Crystal record: CaGe2Br6 (R-3m)

This crystal was built from CaPb2Br6 (R-3m; itself a constructed crystal) by replacing Pb by Ge.

r2SCAN+rVV10: meta-GGA DFT (our DFT code), gave the structure
HSE06: hybrid DFT (our DFT code), at the r2SCAN+rVV10 geometry
rVV10: plane-wave DFT (our DFT code), relaxed for itself

Computing times, on virtual CPUs of a shared AMD EPYC server
Method | k-points | One run
r2SCAN+rVV10 (our DFT code) | 7×7×7 | 71 s on 1 CPU
rVV10 (our DFT code) | 7×7×7 | 47 s on 1 CPU
r2SCAN (VASP) | 7×7×7 | not given
HSE06 (our DFT code) | 4×4×4 | 46 s on 2 CPUs
PBE0 (our DFT code) | 4×4×4 | 59 s on 2 CPUs
One run is the wall time to compute the 9-atom cell from scratch, at fixed geometry with those k-points, plus any analysis of its bands, orbitals and charges, which differs between methods.

The formation energy's elemental references include the Br2 molecule.

The crystal is trigonal (R-3m). Its primitive cell in extended XYZ format, in Å:
9
Lattice="4.0677 0 0 -2.0339 -3.5228 0 0 2.3485 -18.907" pbc="T T T"
Ca 0 0 0
Br 2.034 -1.174 -14.138
Br 0 0 -4.769
Br 2.034 -1.174 -7.917
Br 0 0 -10.99
Br 2.034 -1.174 -1.635
Br 0 0 -17.272
Ge 2.034 1.174 -12.564
Ge 0 -2.349 -6.343

Ca has 6 Br at 2.86 Å; Ge has 6 Br at 2.83 Å.

Property | r2SCAN+rVV10 | HSE06 | rVV10
Band gap (eV) | 2.40 | 2.93 | 2.09
Formation energy (eV/atom) | −1.333 | n/a | −1.365
Volume per atom (Å³) | 30.10 | n/a | 30.66
Bulk modulus (GPa) | n/a | n/a | 20
Harmonic-mean electron mass (m_e) | 0.415 | n/a | 0.389
Harmonic-mean hole mass (m_e) | 2.00 | n/a | n/a

In r2SCAN+rVV10 the gap is indirect; the valence edge is mainly Br p and Ge s; the conduction edge is mainly Ge p. Local-orbital LDA in the program SIESTA disagrees on the volume per atom, giving 27.88 Å³.

At 0 K, r2SCAN+rVV10 finds a vibration that is very soft or unstable, though rVV10 finds no imaginary vibration at the zone centre.